Relaxed surfaces of Rh2CoAl (Fm-3m)

Miller indices refer to the conventional cell with roughly a = 5.9 Å. A slab's termination, or an adsorbate's site, needn't be the most stable one. Unless it was free, the lattice is the bulk crystal's, which may come from another functional.

A (110) slab (5 Al, 5 Co and 10 Rh atoms, net moment 15.3 μB), relaxed in r2SCAN:
20
Lattice="4.1887 0 0 0 5.9237 0 0 0 22.7174" pbc="T T F"
Co 0 0 7.158
Al 0 2.962 7.156
Rh 2.094 1.444 7.255
Rh 2.094 4.48 7.255
Co 2.094 2.962 9.208
Al 2.094 0 9.309
Rh 0 1.491 9.268
Rh 0 4.433 9.268
Co 0 0 11.359
Rh 2.094 1.508 11.359
Al 0 2.962 11.359
Rh 2.094 4.415 11.359
Al 2.094 0 13.408
Rh 0 1.491 13.45
Rh 0 4.433 13.45
Co 2.094 2.962 13.51
Rh 2.094 1.444 15.463
Rh 2.094 4.48 15.463
Co 0 0 15.559
Al 0 2.962 15.561

A (331) slab (16 Al, 16 Co and 32 Rh atoms, net moment 50.7 μB), relaxed in r2SCAN:
64
Lattice="4.1887 0 0 0 18.2581 0 0 0 25.2119" pbc="T T F"
Al 0 2.798 7.353
Rh 2.094 1.371 7.615
Rh 0 10.448 7.678
Co 0 18.204 7.836
Co 2.094 9.101 7.922
Rh 0 7.695 8.292
Rh 2.094 16.829 8.269
Al 2.094 6.218 8.479
Al 0 15.353 8.532
Rh 0 4.79 8.898
Co 2.094 3.42 8.987
Rh 2.094 13.911 8.954
Co 0 12.502 9.073
Rh 2.094 11.109 9.5
Rh 0 1.9 9.611
Al 2.094 0.473 9.903
Al 0 9.63 9.944
Rh 2.094 8.134 10.261
Rh 0 17.289 10.254
Co 0 6.713 10.542
Co 2.094 15.826 10.522
Rh 2.094 5.281 10.899
Rh 0 14.406 10.945
Al 0 3.828 11.244
Al 2.094 12.976 11.27
Rh 2.094 2.408 11.565
Rh 0 11.561 11.597
Co 2.094 10.096 11.857
Co 0 0.958 11.958
Rh 0 8.635 12.264
Rh 2.094 17.775 12.269
Al 2.094 7.19 12.616
Al 0 16.353 12.596
Rh 0 5.768 12.943
Rh 2.094 14.908 12.948
Co 2.094 4.327 13.254
Co 0 13.448 13.355
Rh 0 2.877 13.647
Rh 2.094 11.982 13.614
Al 0 10.567 13.942
Al 2.094 1.458 13.968
Rh 0 0.004 14.313
Rh 2.094 9.137 14.267
Co 0 7.717 14.69
Co 2.094 16.83 14.67
Rh 2.094 6.254 14.958
Rh 0 15.409 14.951
Al 0 4.812 15.309
Al 2.094 13.913 15.268
Rh 2.094 3.386 15.6
Rh 0 12.435 15.712
Co 2.094 11.041 16.139
Co 0 1.865 16.225
Rh 2.094 0.495 16.314
Rh 0 9.632 16.258
Al 2.094 8.19 16.68
Al 0 17.326 16.733
Rh 0 6.714 16.943
Rh 2.094 15.848 16.92
Co 0 14.442 17.29
Co 2.094 5.339 17.376
Rh 2.094 13.096 17.534
Rh 0 3.914 17.597
Al 2.094 2.487 17.859

A (111) slab (6 Al, 6 Co and 12 Rh atoms, net moment 19 μB), relaxed in r2SCAN with the first 10 atoms held:
24
Lattice="4.1887 0 0 0 7.255 0 0 0 24.6002" pbc="T T F"
Rh 0 0 10.59
Rh 2.094 3.628 10.59
Co 0 2.418 11.445
Co 2.094 6.046 11.445
Rh 2.094 1.209 12.3
Rh 0 4.837 12.3
Al 0 0 13.155
Al 2.094 3.628 13.155
Rh 0 2.418 14.01
Rh 2.094 6.046 14.01
Rh 0 4.766 7.399
Co 2.094 3.616 8.053
Co 0 7.244 8.102
Rh 2.094 6.068 8.829
Rh 0 2.404 8.892
Al 2.094 1.2 9.683
Al 0 4.871 9.789
Co 0 4.834 14.87
Co 2.094 1.22 15.066
Rh 0 0.01 15.669
Rh 2.094 3.61 15.681
Al 0 2.39 16.514
Al 2.094 6.075 16.595
Rh 0 4.8 17.219

A (211) slab (9 Al, 9 Co and 18 Rh atoms, net moment 28.6 μB), relaxed in r2SCAN:
36
Lattice="4.1887 0 0 0 10.2602 0 0 0 24.0134" pbc="T T F"
Co 2.094 0.065 7.22
Rh 2.094 2.593 7.31
Al 2.094 5.156 7.275
Rh 2.094 7.7 7.351
Co 0 6.842 8.236
Rh 0 9.436 8.245
Al 0 1.729 8.329
Rh 0 4.347 8.398
Rh 2.094 0.902 9.615
Co 2.094 3.447 9.588
Rh 2.094 6.004 9.648
Al 2.094 8.619 9.61
Co 0 10.231 10.72
Rh 0 2.567 10.804
Al 0 5.112 10.83
Rh 0 7.655 10.765
Al 2.094 1.71 12.007
Rh 2.094 4.278 12.014
Co 2.094 6.84 12.007
Rh 2.094 9.402 12
Rh 0 0.853 13.209
Rh 0 6.025 13.248
Al 0 8.568 13.183
Co 0 3.449 13.294
Rh 2.094 2.519 14.399
Al 2.094 5.061 14.404
Rh 2.094 7.677 14.366
Co 2.094 10.233 14.425
Rh 0 9.333 15.615
Al 0 1.691 15.685
Rh 0 4.244 15.769
Co 0 6.838 15.778
Rh 2.094 0.827 16.704
Rh 2.094 5.98 16.662
Al 2.094 8.524 16.739
Co 2.094 3.355 16.793
